Relaxed structures: Al0.1875Ga0.8125N/In0.25Al0.75N on Al0.1875Ga0.8125N(0001)

Each layer is strained to the substrate's lattice, and an alloy is one quasirandom cell.

Bulk In0.25Al0.75N, strained in its (0001) plane (12 Al, 4 In and 16 N atoms), relaxed in r2SCAN+rVV10:
32
Lattice="6.334 0 0 -3.167 5.4854 0 0 0 10.4367" pbc="T T T"
N 1.707 0.842 0.569
N 4.624 0.86 0.626
N -0.019 3.8 0.587
N 3.171 3.648 0.696
Al 1.573 4.585 1.242
In 0.014 1.828 1.288
Al 3.155 1.808 1.287
Al -1.587 4.592 1.25
N -1.687 4.661 3.129
N 3.154 1.818 3.244
N 1.685 4.642 3.15
N 0.014 1.705 3.371
Al 3.182 3.684 3.777
Al 1.573 0.887 3.907
Al 4.759 0.907 3.856
In -0.018 3.693 3.964
N 4.882 0.977 5.728
N 3.324 3.743 5.659
N 1.476 0.83 5.838
N -0.111 3.584 6.087
Al -0.003 1.788 6.549
In 3.18 1.849 6.526
Al -1.609 4.572 6.551
In 1.651 4.578 6.595
N -0.014 1.801 8.519
N -1.625 4.565 8.488
N 3.165 1.84 8.659
N 1.595 4.564 8.714
Al 1.583 0.893 9.135
Al -0.031 3.661 9.124
Al 4.733 0.912 9.201
Al 3.175 3.654 9.232

A superlattice of the two layers (24 Al, 18 Ga, 6 In and 48 N atoms), relaxed in r2SCAN:
96
Lattice="6.334 0 0 -3.167 5.4854 0 0 0 31.0944" pbc="T T T"
N 3.157 3.606 0.534
N 1.588 0.928 0.612
N 4.725 0.927 0.606
N -0.01 3.61 0.818
Al -0.011 1.784 1.244
Al 3.158 1.822 1.223
Ga -1.623 4.562 1.286
Ga 1.604 4.563 1.285
N -0.007 1.793 3.139
N 3.16 1.864 3.138
N -1.638 4.54 3.232
N 1.626 4.541 3.232
Ga 1.581 0.909 3.816
Ga 4.739 0.91 3.817
Ga -0.006 3.629 3.798
Al 3.161 3.633 3.835
N 3.163 3.64 5.729
N 1.582 0.909 5.768
N 4.744 0.909 5.769
N -0.004 3.644 5.762
Ga -0.004 1.82 6.411
Ga 3.163 1.822 6.413
Ga -1.59 4.56 6.399
Ga 1.582 4.56 6.399
N 0 1.823 8.364
N 3.167 1.823 8.363
N -1.583 4.571 8.361
N 1.583 4.571 8.361
Ga 1.583 0.914 9.016
Ga 4.752 0.914 9.016
Ga 0 3.653 9.006
Ga 3.167 3.654 8.998
N 3.171 3.62 10.943
N 1.587 0.957 10.986
N 4.756 0.956 10.985
N 0.004 3.621 10.965
Al 0.004 1.831 11.584
Al 3.172 1.839 11.566
Ga -1.586 4.57 11.579
Ga 1.595 4.571 11.579
N 0.006 1.842 13.489
N 3.176 1.893 13.457
N -1.619 4.555 13.529
N 1.636 4.557 13.53
Ga 1.616 0.926 14.112
Ga 4.733 0.925 14.123
Ga 0.01 3.686 14.141
Al 3.175 3.655 14.157
N 1.733 0.866 16.044
N 4.628 0.866 16.063
N 3.177 3.659 16.086
N 0.014 3.821 16.089
In 0.02 1.833 16.723
Al 3.174 1.834 16.732
Al -1.579 4.604 16.681
Al 1.604 4.6 16.698
N -1.682 4.671 18.568
N 1.707 4.659 18.603
N 3.171 1.835 18.691
N 0.025 1.718 18.816
Al 3.196 3.696 19.235
Al 1.583 0.899 19.346
Al 4.773 0.922 19.308
In -0.006 3.708 19.399
N 3.328 3.749 21.117
N 4.886 0.984 21.182
N 1.481 0.836 21.284
N -0.107 3.592 21.529
Al 0.002 1.797 21.995
In 3.182 1.853 21.979
Al -1.603 4.578 22.002
In 1.652 4.584 22.048
N -1.625 4.566 23.944
N -0.016 1.804 23.972
N 3.16 1.84 24.116
N 1.59 4.565 24.17
Al 1.577 0.893 24.594
Al -0.035 3.661 24.586
Al 4.732 0.913 24.651
Al 3.172 3.655 24.684
N 1.695 0.838 26.471
N 4.616 0.858 26.511
N -0.029 3.793 26.495
N 3.164 3.646 26.582
Al 1.572 4.585 27.129
In -0.002 1.815 27.201
Al 3.151 1.809 27.169
Al -1.603 4.587 27.156
N 1.69 4.649 29.034
N -1.717 4.654 29.049
N 3.15 1.817 29.119
N -0.011 1.686 29.298
Al 3.152 3.664 29.7
Al 1.583 0.898 29.793
Al 4.724 0.895 29.78
In -0.011 3.701 29.81

A superlattice of the two layers (21 Al, 20 Ga, 7 In and 48 N atoms), relaxed in r2SCAN:
96
Lattice="6.334 0 0 -3.167 5.4854 0 0 0 31.0944" pbc="T T T"
N -0.027 1.784 0.554
N -1.671 4.533 0.59
N 3.148 1.857 0.791
N 1.604 4.531 0.828
Ga 1.54 0.883 1.289
Ga 4.748 0.908 1.347
Ga -0.053 3.618 1.261
Al 3.163 3.647 1.359
N 1.558 0.894 3.241
N -0.03 3.633 3.227
N 3.164 3.647 3.235
N 4.742 0.906 3.278
Ga -0.012 1.817 3.9
Ga 3.146 1.816 3.877
Ga 1.565 4.549 3.869
Ga -1.598 4.557 3.896
N -0.007 1.818 5.84
N 3.154 1.816 5.824
N -1.591 4.564 5.841
N 1.571 4.56 5.825
Ga 1.577 0.907 6.483
Ga 4.739 0.904 6.471
Ga -0.007 3.647 6.474
Ga 3.156 3.644 6.463
N 1.582 0.948 8.439
N 4.745 0.947 8.431
N -0.003 3.613 8.419
N 3.163 3.611 8.404
Al -0.004 1.822 9.017
Al 3.166 1.826 9.018
Ga -1.59 4.563 9.03
Ga 1.583 4.565 9.03
N 0 1.829 10.899
N 3.172 1.872 10.904
N -1.615 4.548 10.976
N 1.621 4.55 10.976
Ga 1.594 0.925 11.547
Ga 4.746 0.923 11.56
Al 3.17 3.644 11.566
Ga 0.005 3.65 11.581
N 1.605 0.929 13.483
N 4.749 0.926 13.504
N 3.175 3.645 13.454
N 0.012 3.659 13.533
Ga 0.017 1.815 14.127
Ga -1.59 4.587 14.112
Ga 1.613 4.58 14.134
Ga 3.171 1.835 14.173
N 0.027 1.701 16.049
N -1.682 4.659 16.038
N 1.712 4.644 16.079
N 3.172 1.832 16.163
Al 1.567 0.905 16.727
Al 4.795 0.927 16.685
Al 3.201 3.688 16.679
In -0.004 3.657 16.776
N 4.92 1.013 18.548
N 3.339 3.755 18.535
N 1.476 0.856 18.656
N -0.094 3.602 18.904
In 3.195 1.85 19.341
Al 0.018 1.817 19.39
Al -1.588 4.594 19.376
In 1.659 4.609 19.408
N 0.001 1.819 21.341
N -1.607 4.584 21.303
N 3.179 1.852 21.47
N 1.608 4.582 21.523
Al 1.598 0.908 21.946
Al -0.016 3.68 21.934
Al 4.746 0.926 22.009
Al 3.188 3.669 22.032
N 1.716 0.852 23.808
N -0.011 3.812 23.825
N 4.632 0.872 23.864
N 3.179 3.658 23.925
In 0.023 1.839 24.517
Al 3.163 1.82 24.515
Al -1.581 4.601 24.479
Al 1.583 4.595 24.469
N 1.689 4.647 26.369
N -1.691 4.665 26.351
N 3.153 1.823 26.462
N 0.013 1.709 26.597
Al 3.18 3.685 26.998
Al 1.575 0.89 27.12
Al 4.754 0.91 27.068
In -0.017 3.703 27.171
N 4.862 0.969 28.936
N 3.309 3.733 28.877
N 1.475 0.823 29.042
N -0.122 3.584 29.284
Al -0.011 1.783 29.717
In 3.169 1.841 29.75
Al -1.62 4.565 29.75
In 1.636 4.573 29.807
